Relaxed structures: amorphous SiO2/HfO2 with an oxide layer of 50% Pr and 50% Sc

Each slab has the added oxide between SiO2 below and HfO2 above. Learned potentials melted, quenched and relaxed it. DFT then relaxed only its middle, for up to 12 steps.

A slab (Hf24O108Pr4Sc4Si24), relaxed in r2SCAN:
164
Lattice="10.5 0 0 0 10.5 0 0 0 29" pbc="T T F"
O 0.8 4.905 5.193
O 2.121 7.28 5.177
O 0.813 2.128 5.538
O 10.127 7.461 5.548
O 3.674 9.359 5.482
O 4.831 1.484 5.586
O 3.021 3.514 5.654
Si 0.868 6.426 5.76
O 6.137 9.443 5.817
Si 1.425 3.586 5.941
O 0.05 10.174 5.951
Si 3.241 7.932 6.149
Si 4.831 10.38 6.06
Si 4.372 2.923 6.342
O 5.405 4.219 6.327
O 4.287 6.705 6.333
Si 9.913 8.779 6.501
O 6.742 6.724 6.569
Si 0.687 0.964 6.688
O 8.355 8.876 6.731
Si 6.857 8.357 6.813
Si 5.452 5.758 6.94
O 2.126 0.716 7.431
O 1.055 6.288 7.379
O 1.073 3.748 7.516
O 2.691 8.242 7.666
O 4.603 10.493 7.653
O 10.264 1.556 7.912
O 4.023 2.496 7.885
O 0.096 8.623 7.964
Si 3.498 0.993 8.283
Si 1.317 7.613 8.269
O 6.269 8.581 8.299
O 5.309 5.519 8.546
Si 0.381 2.865 8.671
O 9.71 3.6 9.49
O 7.271 4.252 9.619
O 1.513 2.61 9.797
Si 6.309 5.514 9.799
O 1.272 7.159 9.808
O 3.402 0.899 9.881
Si 6.549 8.457 9.882
O 7.967 1.684 10.048
O 7.093 6.914 10.049
Si 8.342 3.241 10.258
O 7.636 9.554 10.33
Si 2.835 2.241 10.631
O 4.002 3.351 10.705
O 5.189 8.672 10.737
Si 8.081 0.415 11.073
O 5.481 5.329 11.179
O 2.797 5.512 11.244
Si 1.852 6.818 11.279
O 9.691 0.241 11.452
O 2.76 8.099 11.625
Si 4.068 4.636 11.699
O 8.381 3.562 11.864
Si 4.281 8.415 12.059
O 2.519 1.993 12.171
O 7.265 0.768 12.402
O 0.691 6.516 12.363
Si 10.279 0.488 12.928
O 4.907 7.327 13.048
O 8.03 7.394 13.083
O 4.098 9.685 13.086
O 10.192 2.107 13.316
Si 9.064 3.292 13.335
O 4.326 4.489 13.273
O 1.227 0.017 13.415
Pr 6.643 5.697 13.371
Hf 3.118 0.86 13.609
O 9.703 4.737 13.653
Si 0.292 5.946 13.849
O 9.282 10.315 14.058
Hf 6.911 0.814 14.402
O 7.91 2.85 14.387
O 6.646 9.356 14.445
O 4.987 1.381 14.529
Hf 8.541 8.457 14.535
O 10.236 7.211 14.742
O 1.485 5.431 14.787
Sc 4.69 8.549 14.894
O 2.482 1.584 15.313
O 7.746 5.532 15.5
O 5.614 6.791 15.463
Pr 3.695 5.209 15.568
O 3.037 7.547 15.578
Pr 0.234 1.004 15.873
O 7.8 0.56 16.243
Sc 1.278 7.241 16.291
O 4.348 9.98 16.291
O 5.168 3.423 16.351
Si 6.942 6.607 16.413
O 7.818 8.004 16.439
O 0.559 9.226 16.486
Hf 4.184 1.755 16.552
O 10.119 3.037 16.754
Pr 7.806 3.674 16.917
O 2.182 5.486 17.457
O 2.53 2.646 17.692
O 6.5 5.887 17.763
O 5.603 1 17.936
O 9.628 5.354 17.863
Hf 7.821 9.794 17.936
Hf 0.804 4.078 17.993
O 9.677 0.52 18.062
O 2.458 0.015 18.224
Hf 4.394 9.53 18.281
O 6.264 8.727 18.525
Hf 0.6 9.437 18.472
O 1.075 7.548 18.63
O 9.191 8.475 18.72
O 3.933 7.71 18.799
O 7.763 2.696 19.161
Sc 2.651 6.325 19.41
Hf 9.589 6.547 19.424
Hf 2.505 1.628 19.53
O 0.649 2.663 19.456
Sc 5.868 6.725 19.529
Hf 9.421 1.627 19.739
O 4.22 2.624 19.716
Hf 5.931 1.77 19.775
O 7.746 0.227 19.885
O 0.769 5.302 19.892
O 4.36 0.112 20.008
O 4.361 5.464 19.978
O 7.797 5.952 20.016
O 0.699 0.212 20.067
O 2.524 3.596 21.56
O 6.021 3.598 21.562
O 9.523 3.592 21.564
O 2.523 8.844 21.576
O 6.022 8.845 21.576
O 9.522 8.841 21.575
O 2.524 0.87 21.763
O 6.026 0.87 21.766
O 9.524 0.865 21.768
O 2.523 6.122 21.761
O 6.028 6.122 21.766
O 9.525 6.12 21.762
Hf 0.774 5.008 22.046
Hf 4.274 5.01 22.046
Hf 7.776 5.008 22.049
Hf 0.775 10.256 22.059
Hf 4.274 10.257 22.059
Hf 7.773 10.255 22.061
Hf 2.525 2.346 23.145
Hf 6.024 2.346 23.147
Hf 9.525 2.341 23.148
Hf 2.524 7.589 23.155
Hf 6.026 7.591 23.157
Hf 9.526 7.588 23.155
O 0.777 3.636 23.517
O 4.271 3.638 23.517
O 7.77 3.635 23.519
O 0.774 8.883 23.531
O 4.273 8.883 23.531
O 7.769 8.882 23.533
O 0.775 1.198 23.578
O 4.275 1.199 23.576
O 7.774 1.197 23.581
O 0.774 6.442 23.577
O 4.274 6.443 23.575
O 7.78 6.442 23.58

A slab (Hf24O108Pr4Sc4Si24), relaxed in r2SCAN:
164
Lattice="10.5 0 0 0 10.5 0 0 0 29" pbc="T T F"
O 8.537 1.519 5.176
O 7.627 9.33 5.212
O 7.318 6.586 5.278
O 9.685 7.836 5.408
O 0.241 3.421 5.519
O 8.149 4.062 5.451
O 1.026 5.926 5.682
Si 9.214 2.897 5.835
O 5.529 4.662 5.823
Si 8.112 7.9 5.842
Si 7.677 0.293 5.907
Si 7.079 5.138 6.013
O 2.837 4.144 6.07
O 6.146 0.677 6.34
Si 1.261 4.443 6.32
Si 0.442 7.311 6.261
O 1.574 8.473 6.527
Si 4.309 4.074 6.749
O 4.557 2.524 7.061
O 8.451 0.153 7.324
O 9.367 2.627 7.433
O 7.882 7.853 7.463
O 7.405 5.312 7.604
Si 5.653 1.527 7.66
O 10.353 6.924 7.712
O 3.285 7.091 7.824
O 0.984 4.418 7.94
Si 2.449 8.462 7.91
Si 8.473 1.536 8.193
O 4.376 4.827 8.183
O 7.002 2.208 8.263
O 3.362 9.729 8.258
Si 7.291 6.694 8.452
O 5.745 7.101 8.601
Si 4.351 6.326 8.759
O 5.14 0.891 9.017
Si 0.118 7.53 9.219
O 1.499 8.359 9.243
Si 0.38 4.578 9.436
O 9.108 0.936 9.586
O 9.33 4.149 9.847
O 9.599 8.653 9.82
O 0.36 6.136 10.017
O 7.901 6.335 9.965
Pr 3.437 0.279 10.163
O 1.369 3.629 10.236
O 3.781 6.302 10.261
Si 8.924 10.03 10.397
O 7.394 9.67 10.689
Si 8.453 5.053 10.886
O 4.278 8.858 11.27
O 7.144 4.216 11.514
Si 3.938 7.315 11.475
O 1.494 0.921 11.559
O 3.775 2.527 11.553
Sc 1.859 2.956 11.885
O 9.542 10.386 11.905
O 9.249 5.293 12.312
O 5.31 6.821 12.259
O 2.645 7.131 12.442
Si 0.245 0.756 12.535
Pr 6.317 9.214 12.474
O 4.813 0.495 12.874
O 1.456 4.706 12.89
Si 4.362 2.06 12.963
O 10.439 2.341 12.964
Si 6.834 3.99 13.083
O 5.623 2.972 13.391
Si 2.331 5.911 13.474
Hf 9.998 4.15 13.866
O 6.501 5.362 13.933
Si 5.22 6.36 13.851
O 0.759 10.455 13.89
O 8.025 3.359 14.038
O 3.826 5.504 14.044
O 3.128 2.168 14.074
O 5.285 7.782 14.577
O 1.452 6.504 14.683
Pr 4.124 9.937 14.944
O 8.9 10.171 15.073
O 0.86 3.78 15.24
Si 0.008 10.217 15.312
O 6.334 10.372 15.255
Hf 2.043 2.389 15.844
O 0.406 8.801 15.949
O 9.027 4.777 15.969
Si 7.675 0.051 16.088
Hf 7.429 3.645 16.148
O 0.408 1.014 16.232
O 5.697 4.477 16.441
Hf 1.629 7.324 16.404
O 3.379 0.904 16.452
O 7.964 1.622 16.557
O 3.155 8.599 16.57
O 2.886 3.454 17.319
O 7.939 9.776 17.533
O 2.972 6.349 17.693
O 0.395 6.652 17.897
O 0.038 2.946 17.982
Hf 4.407 4.75 17.962
Sc 9.637 4.84 17.98
O 5.503 6.599 18.114
O 5.271 9.856 18.059
Sc 4.264 1.104 18.175
Hf 9.567 1.242 18.168
O 7.911 3.659 18.208
Hf 4.202 8.105 18.247
O 10.474 9.927 18.291
O 5.19 2.858 18.376
Sc 9.385 8.154 18.516
O 8.379 6.324 18.564
O 2.696 0.789 19.272
O 7.955 1.194 19.434
Pr 1.771 2.999 19.504
O 2.643 8.297 19.48
Hf 6.736 10.001 19.532
Hf 6.691 2.86 19.641
Hf 1.65 6.384 19.64
Hf 6.784 6.649 19.666
Hf 1.331 9.93 19.734
O 3.059 4.947 19.753
O 7.932 8.432 19.853
O 5.875 4.772 20.014
O 0.243 4.907 19.984
O 5.504 1.135 20.135
O 0.149 1.179 20.105
O 5.41 8.253 20.091
O 0.194 8.12 20.156
O 1.4 2.977 21.782
O 6.648 2.982 21.762
O 1.399 6.482 21.785
O 6.646 6.486 21.764
O 1.4 9.984 21.784
O 6.645 9.993 21.76
O 4.119 2.984 21.966
O 9.373 2.979 21.97
O 4.116 6.486 21.962
O 9.373 6.482 21.972
O 4.116 9.985 21.963
O 9.372 9.981 21.968
Hf 5.235 1.235 22.244
Hf 5.234 4.735 22.245
Hf 5.233 8.237 22.243
Hf 10.491 1.23 22.264
Hf 10.488 4.73 22.267
Hf 10.489 8.233 22.267
Hf 7.896 9.984 23.349
Hf 2.655 2.981 23.364
Hf 7.896 2.98 23.351
Hf 2.655 6.483 23.365
Hf 7.896 6.483 23.351
Hf 2.655 9.983 23.365
O 1.359 1.234 23.741
O 6.603 1.239 23.721
O 1.358 4.732 23.741
O 6.603 4.737 23.718
O 1.359 8.234 23.742
O 6.603 8.242 23.714
O 3.804 1.232 23.782
O 9.046 1.229 23.783
O 3.802 4.734 23.779
O 9.042 4.73 23.782
O 3.803 8.233 23.781
O 9.043 8.233 23.784

A slab (Hf24O108Pr4Sc4Si24), relaxed in r2SCAN:
164
Lattice="10.5 0 0 0 10.5 0 0 0 29" pbc="T T F"
O 0.289 7.352 5.316
O 8.168 8.371 5.315
O 5.524 9.154 5.446
O 7.539 0.433 5.475
O 8.546 5.795 5.524
O 2.95 8.216 5.521
Si 9.219 7.242 5.849
O 7.878 3.098 5.85
Si 7.068 9.426 5.916
O 3.415 0.221 6.177
O 9.895 1.526 6.243
O 10.325 4.081 6.221
Si 1.636 7.568 6.243
Si 4.06 9.236 6.176
Si 8.732 4.411 6.343
Si 8.265 1.59 6.352
O 1.94 2.366 6.37
Si 0.412 2.685 6.786
O 2.099 6.208 7.016
Si 2.875 1.327 7.221
O 1.203 8.597 7.433
O 9.375 7.399 7.467
O 7.112 9.356 7.548
O 4.313 8.902 7.727
O 7.849 1.303 7.93
O 4.19 2.051 7.866
O 8.316 4.594 7.887
Si 10.303 8.498 8.23
O 9.588 9.929 8.18
O 6.399 6.79 8.313
O 1.874 0.763 8.411
O 0.317 2.795 8.415
O 5.764 4.244 8.416
O 3.12 4.274 8.441
Si 2.657 5.803 8.49
Si 8.041 10.284 8.516
Si 6.99 5.258 8.691
Si 5.105 7.787 8.704
Si 4.426 3.384 8.769
O 3.954 6.67 8.946
Si 1 1.744 9.426
O 1.433 5.852 9.505
O 10.434 8 9.744
O 7.738 9.946 10.029
O 5.378 8.61 10.072
O 0.103 0.721 10.301
O 4.501 2.919 10.312
O 7.345 5.254 10.265
Si 0.467 6.665 10.474
O 1.586 2.717 10.609
O 9.8 5.731 11.033
O 5.367 0.609 11.212
Si 5.331 9.495 11.45
Si 8.314 5.309 11.571
Si 8.013 10.074 11.62
Si 4.639 2.009 11.661
Si 10.04 0.656 11.814
O 8.47 1.162 11.797
O 1.278 7.103 11.773
O 3.169 1.395 12.12
O 9.553 9.576 12.078
Si 1.879 2.357 12.164
O 6.771 9.303 12.275
O 4.16 8.915 12.356
O 8.455 4.004 12.46
O 7.893 6.544 12.561
Sc 3.039 7.341 12.598
O 0.623 1.406 12.776
O 5.13 2.956 12.853
O 2.112 3.533 13.224
O 4.368 5.941 13.224
Sc 6.225 6.543 13.712
Pr 10.242 6.986 13.745
Sc 3.863 4.079 14.061
O 1.996 7.671 14.207
O 8.688 0.673 14.371
Pr 8.47 2.975 14.49
O 8.854 8.417 14.947
O 5.769 7.938 15.014
O 3.91 2.281 15.347
O 10.067 5.419 15.304
O 6.91 5.612 15.36
Si 8.826 10.004 15.422
Pr 1.689 1.399 15.586
O 10.432 2.793 15.717
O 6.488 2.954 15.81
O 3.443 5.205 15.767
Pr 3.618 7.729 15.776
Sc 7.336 7.682 16.224
O 10.222 10.21 16.284
Si 5.122 2.33 16.382
O 7.5 9.862 16.391
O 3.087 10.028 16.366
Hf 10.497 4.393 16.936
Hf 6.772 4.715 17.201
O 1.887 3.425 17.355
O 8.557 3.764 17.352
O 5.304 1.149 17.521
O 4.821 3.522 17.494
O 8.198 6.292 17.582
Hf 3.251 4.948 17.755
O 1.392 5.937 17.75
O 5.116 6.043 17.774
O 1.471 1.002 17.925
O 8.457 1.156 18.026
O 3.207 7.964 18.1
O 6.634 8.211 18.115
Hf 3.023 10.035 18.3
Hf 6.802 10.27 18.278
Hf 10.158 10.467 18.308
O 1.149 9.15 18.909
O 8.702 9.243 18.981
O 10.383 3.662 19.089
O 4.893 9.547 19.071
O 6.731 3.646 19.178
Hf 1.59 2.542 19.302
Hf 8.569 2.698 19.257
Hf 1.513 7.222 19.298
Hf 8.346 7.302 19.304
Hf 4.994 7.496 19.261
Hf 5.031 2.478 19.401
O 3.314 3.668 19.502
O 3.29 1.118 19.769
O 10.168 6.566 19.822
O 6.64 1.11 19.874
O 10.28 1.247 19.886
O 3.262 6.318 19.861
O 6.672 6.457 19.952
O 1.483 2.373 21.503
O 4.98 2.369 21.502
O 8.483 2.367 21.502
O 1.476 7.621 21.497
O 4.982 7.618 21.499
O 8.485 7.618 21.5
O 1.481 5.094 21.693
O 4.983 5.093 21.693
O 8.482 5.09 21.689
O 1.483 10.346 21.694
O 4.982 10.342 21.691
O 8.482 10.342 21.691
Hf 3.233 0.963 21.986
Hf 6.733 0.96 21.984
Hf 10.233 0.962 21.985
Hf 3.232 6.21 21.981
Hf 6.734 6.209 21.982
Hf 10.231 6.212 21.982
Hf 1.481 3.627 23.086
Hf 4.982 3.625 23.085
Hf 8.482 3.626 23.084
Hf 1.48 8.875 23.082
Hf 4.981 8.875 23.081
Hf 8.482 8.874 23.082
O 3.228 7.585 23.449
O 3.233 2.335 23.458
O 6.732 2.334 23.453
O 10.232 2.335 23.457
O 3.231 4.777 23.511
O 6.733 4.776 23.512
O 10.23 4.776 23.511
O 6.734 7.584 23.452
O 10.232 7.583 23.455
O 3.232 10.025 23.511
O 6.731 10.025 23.511
O 10.231 10.026 23.511

A slab (Hf24O108Pr4Sc4Si24), relaxed in r2SCAN:
164
Lattice="10.5 0 0 0 10.5 0 0 0 29" pbc="T T F"
O 8.62 4.161 5.152
O 5.714 4.137 5.345
O 0.747 5.16 5.31
O 2.702 7.331 5.438
O 5.277 7.773 5.624
O 3.892 2.138 5.772
Si 7.195 4.681 5.823
O 7.341 6.293 5.762
O 3.81 9.864 5.95
Si 10.064 4.243 5.972
Si 2.022 5.938 6.027
O 3.202 4.806 6.061
Si 4.367 3.67 6.195
Si 3.845 8.242 6.192
O 0.061 2.708 6.321
O 7.486 8.92 6.41
Si 6.628 7.547 6.478
O 9.301 0.423 6.591
Si 3.911 0.792 6.73
Si 8.727 9.537 7.242
O 9.757 8.275 7.324
Si 9.943 1.676 7.445
O 7.202 4.192 7.361
O 9.688 4.899 7.423
O 1.394 6.51 7.41
O 2.667 0.768 7.741
O 5.21 1.019 7.726
O 4.679 3.568 7.785
O 3.847 7.892 7.796
O 6.277 7.185 8.045
Si 0.535 7.675 8.13
Si 8.517 4.153 8.28
O 8.979 2.593 8.397
O 1.433 8.998 8.374
O 0.371 0.977 8.577
Si 5.148 2.332 8.713
O 8.257 10.079 8.692
Si 1.675 0.043 8.778
Si 4.896 7.31 8.903
O 6.551 2.582 9.505
O 4.326 5.896 9.508
O 10.493 6.999 9.499
O 8.25 4.986 9.607
O 4.085 2.162 9.924
O 4.991 8.334 10.158
O 2.227 0.115 10.268
Si 8.38 9.854 10.314
O 1.892 5.605 10.656
O 9.953 9.896 10.8
Si 3.487 5.626 10.88
Si 0.536 6.446 10.911
O 7.805 8.484 10.866
O 7.651 0.684 11.008
Si 7.09 2.175 10.989
Si 8.449 4.87 11.184
Si 4.189 2.587 11.48
O 8.226 3.258 11.526
O 3.902 4.194 11.563
O 9.98 5.334 11.562
Si 2.554 0.09 11.831
Si 4.635 8.241 11.764
O 3.834 6.816 11.897
O 0.733 7.738 11.857
O 5.764 2.411 11.973
O 7.433 5.737 12.052
O 3.675 9.495 12.139
Si 0 9.193 12.184
O 3.165 1.573 12.259
Sc 7.702 7.793 12.745
O 1.204 10.234 12.667
O 5.813 8.239 12.818
O 9.338 8.919 13.236
Pr 6.176 4.746 13.842
O 1.561 5.003 14.102
O 4.088 3.405 14.203
Pr 10.289 3.368 14.15
O 4.047 5.892 14.446
O 7.807 3.194 14.519
Si 3.032 4.563 14.606
O 7.497 6.695 14.597
O 1.686 2.412 15.12
O 6.203 0.671 15.262
O 9.677 1.292 15.379
Pr 4.14 1.464 15.559
O 9.77 5.069 15.646
Hf 7.76 1.663 15.751
O 2.624 10.329 16.038
Sc 0.986 6.113 16.054
Sc 0.943 1.022 16.216
O 5.977 5.131 16.248
O 2.826 4.718 16.267
Hf 8.36 6.324 16.281
Hf 4.273 6.361 16.379
O 2.476 7.466 16.497
O 10.006 7.578 16.554
O 4.823 8.1 17.277
O 7.377 2.663 17.414
Hf 2.897 9.143 17.62
O 4.213 2.776 17.658
O 7.978 10.362 17.67
O 7.78 7.807 17.815
O 0.887 9.907 17.833
O 4.593 0.025 17.864
O 0.997 2.23 17.913
O 1.03 5.325 17.964
O 7.847 5.253 18.021
Hf 9.564 9.032 18.027
Hf 6.049 4.084 18.11
O 4.339 5.432 18.211
Hf 6.256 9.232 18.224
Hf 2.423 3.711 18.252
O 2.649 7.539 19.252
O 9.808 7.621 19.4
Sc 1.162 0.839 19.492
Hf 4.415 1.303 19.466
Pr 8 1.563 19.472
O 5.948 2.561 19.55
Hf 0.903 6.325 19.646
Hf 7.959 6.441 19.578
O 6.075 7.685 19.604
O 2.7 2.276 19.72
Hf 4.376 6.649 19.796
O 2.799 10.205 19.781
O 9.754 10.428 19.834
O 6.202 10.391 19.899
O 2.584 4.988 19.988
O 6.209 5.163 19.96
O 9.653 5.202 20.039
O 0.931 3.251 21.559
O 4.43 3.256 21.556
O 7.938 3.251 21.558
O 0.934 8.5 21.566
O 4.433 8.504 21.564
O 7.942 8.499 21.567
O 0.93 0.528 21.762
O 4.432 0.53 21.756
O 7.934 0.526 21.76
O 0.933 5.778 21.759
O 4.434 5.782 21.751
O 7.935 5.779 21.756
Hf 2.683 4.668 22.04
Hf 6.183 4.669 22.039
Hf 9.684 4.666 22.044
Hf 2.68 9.916 22.049
Hf 6.182 9.917 22.048
Hf 9.684 9.914 22.052
Hf 0.931 2.005 23.146
Hf 4.431 2.006 23.14
Hf 7.932 2.003 23.145
Hf 7.937 7.25 23.15
Hf 4.435 7.252 23.146
Hf 0.934 7.251 23.151
O 2.68 3.301 23.515
O 6.18 3.299 23.51
O 9.681 3.299 23.52
O 2.682 8.548 23.523
O 6.185 8.548 23.52
O 9.687 8.546 23.529
O 2.682 0.86 23.571
O 6.18 0.859 23.569
O 9.68 0.857 23.575
O 2.687 6.105 23.568
O 6.184 6.106 23.567
O 9.683 6.104 23.572

A slab (Hf24O108Pr4Sc4Si24), relaxed in r2SCAN:
164
Lattice="10.5 0 0 0 10.5 0 0 0 29" pbc="T T F"
O 6.755 5.609 5.239
O 3.919 6.022 5.229
O 9.316 6.219 5.246
O 10.026 8.776 5.245
O 8.464 3.611 5.413
O 1.366 6.71 5.412
O 8.96 0.891 5.628
Si 8.218 5.173 5.812
Si 10.4 7.28 5.813
O 2.693 2.35 5.926
Si 5.292 5.45 5.912
O 5.055 3.831 5.98
O 0.951 0.298 6.093
Si 9.948 10.167 6.096
Si 8.991 2.382 6.332
Si 2.692 6.386 6.263
O 4.995 1.237 6.62
Si 4.161 2.634 6.598
O 0.071 2.704 6.605
Si 1.38 1.749 6.691
O 3.12 7.67 7.157
O 5.299 9.043 7.232
O 5.401 6.365 7.279
O 2.547 5.173 7.357
O 8.339 5.241 7.431
O 10.437 7.407 7.444
O 9.418 9.768 7.594
Si 5.199 0.071 7.747
O 8.08 2.36 7.686
Si 4.609 7.704 7.814
O 3.86 3.095 8.12
O 1.715 1.569 8.255
Si 9.597 8.398 8.444
O 6.625 0.3 8.454
O 3.906 0.121 8.725
Si 3.162 4.442 8.684
O 8.208 7.57 8.713
Si 7.413 1.624 8.93
Si 8.342 5.941 8.872
Si 2.676 0.904 9.382
O 6.304 2.718 9.362
O 4.715 7.813 9.414
O 1.707 4.28 9.535
O 3.949 5.448 9.634
O 9.69 5.411 9.615
O 7.008 5.337 9.692
O 0.014 8.531 9.744
O 8.458 1.498 10.187
O 1.865 10.299 10.217
O 3.215 2.051 10.37
Si 6.491 3.942 10.366
Si 0.43 4.709 10.425
Si 3.963 6.873 10.53
O 2.476 7.664 10.618
Si 1.34 8.826 10.635
O 10.336 3.277 11.073
O 5.16 3.775 11.314
Si 8.889 2.532 11.398
O 7.704 3.669 11.455
Si 3.908 2.709 11.673
O 0.752 5.709 11.666
O 4.717 6.584 11.886
O 0.701 9.074 12.105
O 4.426 1.399 12.509
O 2.798 3.481 12.493
O 9.13 1.897 12.845
Si 0.325 6.157 13.189
Pr 6.217 5.229 13.268
O 9.326 6.69 13.341
Pr 1.079 2.331 13.366
Si 1.169 9.068 13.646
O 1.385 7.363 13.827
O 6.203 2.576 13.85
O 1.976 10.482 13.898
Si 4.974 1.528 14.041
O 0.554 4.735 14.047
O 6.409 7.109 14.42
O 5.288 0.117 14.816
Sc 7.965 2.232 14.761
O 0.02 9.192 14.818
O 4.815 4.887 15.05
O 3.785 2.116 15.055
O 8.178 4.206 15.053
Pr 8.329 7.973 15.169
O 10.167 2.278 15.362
O 8.179 0.185 15.536
Hf 9.963 4.492 15.745
O 2.798 8.685 15.725
Sc 3.188 0.163 15.835
Pr 4.566 7.116 15.824
O 9.949 6.481 16.049
Hf 10.151 0.339 16.273
Hf 1.085 7.764 16.311
O 6.534 2.188 16.409
Hf 4.929 3.542 16.428
O 2.14 6.032 16.421
Hf 6.445 0.185 16.743
O 6.474 8.573 16.803
O 1.548 0.488 16.9
O 10.051 8.869 17.274
O 4.532 0.482 17.441
O 0.043 4.25 17.691
O 5.821 4.721 17.72
O 3.377 4.036 17.779
O 9.685 1.032 18
O 4.437 7.674 18.076
Hf 1.761 5.302 18.208
O 1.469 7.523 18.367
O 7.197 10.375 18.65
O 8.159 7.392 18.845
Hf 6.337 8.119 18.829
Sc 1.13 0.777 19.018
O 2.603 1.964 19.238
Hf 9.988 7.909 19.197
Hf 4.137 0.864 19.439
O 7.927 2.864 19.412
Hf 4.68 4.567 19.364
Sc 9.457 4.079 19.5
O 2.607 9.842 19.496
Hf 8.556 1.091 19.62
Hf 3.287 7.966 19.619
O 3.012 5.855 19.667
O 0.072 5.967 19.827
O 5.186 2.606 19.899
O 10.466 2.416 19.983
O 5.625 6.305 19.957
O 5.166 9.384 19.962
O 10.343 9.732 19.955
O 4.08 0.842 21.576
O 9.33 0.847 21.573
O 4.084 4.343 21.576
O 9.334 4.348 21.575
O 4.086 7.848 21.579
O 9.337 7.84 21.576
O 1.355 0.841 21.769
O 6.605 0.843 21.773
O 1.359 4.343 21.771
O 6.609 4.343 21.77
O 1.364 7.841 21.77
O 6.611 7.841 21.772
Hf 0.241 2.592 22.057
Hf 5.491 2.593 22.06
Hf 0.243 6.093 22.06
Hf 5.495 6.092 22.06
Hf 0.244 9.59 22.056
Hf 5.492 9.591 22.061
Hf 2.826 0.841 23.158
Hf 8.076 0.843 23.158
Hf 2.826 4.34 23.16
Hf 8.078 4.343 23.159
Hf 2.83 7.841 23.161
Hf 8.08 7.841 23.16
O 4.118 2.592 23.528
O 9.368 2.595 23.526
O 4.121 6.09 23.529
O 9.372 6.092 23.532
O 4.121 9.593 23.534
O 9.37 9.594 23.524
O 1.677 2.59 23.586
O 6.928 2.594 23.587
O 1.68 6.092 23.59
O 6.931 6.092 23.589
O 1.679 9.59 23.585
O 6.93 9.591 23.587

A slab (Hf24O108Pr4Sc4Si24), relaxed in r2SCAN:
164
Lattice="10.5 0 0 0 10.5 0 0 0 29" pbc="T T F"
O 10.09 9.16 5.2
O 9.346 1.275 5.284
O 10.116 6.56 5.269
O 9.196 4.045 5.416
O 2.081 8.043 5.509
Si 0.441 7.893 5.781
O 7.469 5.895 5.95
Si 9.2 10.285 5.976
Si 9.087 5.543 6.061
O 4.703 9.292 6.1
O 7.614 9.796 6.072
Si 9.341 2.633 6.205
O 5.853 1.203 6.266
O 4.55 5.86 6.256
Si 3.198 8.731 6.582
Si 6.062 10.117 6.611
O 5.995 3.833 6.727
Si 6.083 5.442 6.723
O 0.166 2.857 7.107
Si 6.465 2.39 7.209
O 8.076 2.392 7.184
O 2.293 9.936 7.176
O 0.282 7.858 7.423
O 10.027 10.475 7.381
O 1.754 5.787 7.524
Si 3.392 6.002 7.458
O 9.614 5.577 7.637
O 3.493 7.612 7.734
Si 1.002 10.329 8.075
O 6.267 6.156 8.166
Si 0.398 6.431 8.233
O 6.15 9.936 8.228
O 3.85 4.76 8.427
Si 0.568 2.601 8.649
O 1.461 1.271 8.657
O 6.029 2.026 8.727
O 1.496 3.801 9.184
Si 6.49 0.588 9.343
O 1.006 9.39 9.413
O 9.832 2.521 9.678
Si 2.987 4.125 9.685
Si 6.62 6.424 9.688
O 8.049 0.654 9.765
O 0.194 6.61 9.82
O 8.087 7.083 9.854
O 5.48 7.459 10.178
O 3.629 2.84 10.434
O 6.57 5.056 10.558
O 3.169 10.4 10.59
O 5.761 0.337 10.726
Si 8.836 1.74 10.684
O 2.86 7.892 10.728
Si 1.974 9.292 10.711
Si 9.361 6.646 10.78
O 2.855 5.229 10.878
O 9.099 5.125 11.325
Si 4.352 7.69 11.283
O 7.849 2.856 11.371
Si 4.441 0.047 11.565
Si 7.623 4.443 11.651
O 9.56 1.029 11.931
Si 3.402 2.629 12.056
O 9.385 7.606 12.073
O 4.779 9.022 12.142
O 1.161 9.476 12.051
Si 3.403 5.299 12.398
O 4.524 6.508 12.398
O 4.173 1.298 12.53
O 1.889 2.711 12.535
Sc 9.851 9.655 12.746
O 4.235 3.91 12.751
O 7.237 4.798 13.154
Pr 10.419 2.888 13.614
O 2.443 5.54 13.603
O 8.054 9.34 13.812
Sc 6.174 8.647 13.988
Sc 9.136 6.814 14.087
O 5.059 10.174 14.297
O 10.045 5.172 14.438
O 0.395 7.929 14.357
O 10.133 0.26 14.581
Pr 5.625 5.142 14.856
O 7.308 6.873 15.155
O 2.5 0.101 15.261
O 4.883 7.571 15.271
Hf 0.895 9.456 15.546
O 0.907 2.987 15.615
Pr 1.538 5.889 15.588
Hf 8.32 10.301 15.653
Hf 4.133 9.517 15.842
O 5.946 3.138 15.95
O 8.325 1.862 16.034
O 6.559 9.409 16.034
Pr 3.096 2.329 16.342
O 9.486 8.679 16.252
O 2.355 8.177 16.369
O 3.52 4.661 16.611
Si 7.196 2.745 16.865
Hf 6.296 7.589 16.937
O 4.129 0.404 17.337
Sc 10.3 3.134 17.297
O 8.141 3.984 17.459
O 0.508 4.964 17.515
O 5.902 5.706 17.479
O 0.786 9.908 17.695
O 4.622 8.421 17.783
O 8.27 10.181 17.751
O 1.504 2.142 18.062
O 6.698 1.934 18.213
Hf 9.516 8.615 18.239
O 7.96 7.264 18.319
Hf 2.652 8.409 18.339
Hf 4.223 4.794 18.546
O 4.179 2.767 18.603
O 2.942 6.522 18.688
O 0.661 7.593 18.828
O 9.62 1.931 18.957
Hf 7.724 5.323 18.968
Hf 0.801 0.772 19.225
Hf 4.555 0.918 19.183
Hf 7.946 0.823 19.313
Hf 1.014 5.644 19.302
O 2.725 10.169 19.643
O 9.57 4.916 19.748
O 2.531 4.443 19.804
O 6.064 4.64 19.751
O 9.631 9.944 19.816
O 6.154 10.339 19.766
O 0.868 0.75 21.413
O 4.379 0.744 21.418
O 7.879 0.749 21.415
O 0.863 5.997 21.41
O 4.378 5.994 21.412
O 7.867 6 21.413
O 0.868 3.474 21.604
O 4.371 3.468 21.602
O 7.868 3.473 21.606
O 0.873 8.724 21.6
O 4.376 8.721 21.605
O 7.874 8.722 21.61
Hf 2.619 4.587 21.892
Hf 6.12 4.591 21.896
Hf 9.617 4.592 21.894
Hf 2.624 9.84 21.897
Hf 6.127 9.84 21.899
Hf 9.624 9.844 21.897
Hf 0.869 2.007 22.995
Hf 4.372 2.006 22.997
Hf 7.871 2.006 22.997
Hf 0.87 7.257 22.991
Hf 4.373 7.254 22.994
Hf 7.873 7.254 22.998
O 2.621 0.715 23.364
O 6.128 0.716 23.368
O 9.624 0.716 23.371
O 2.62 3.156 23.422
O 6.117 3.157 23.426
O 9.619 3.158 23.424
O 2.62 5.964 23.356
O 6.122 5.965 23.37
O 9.618 5.966 23.366
O 2.621 8.404 23.422
O 6.121 8.406 23.427
O 9.627 8.407 23.424
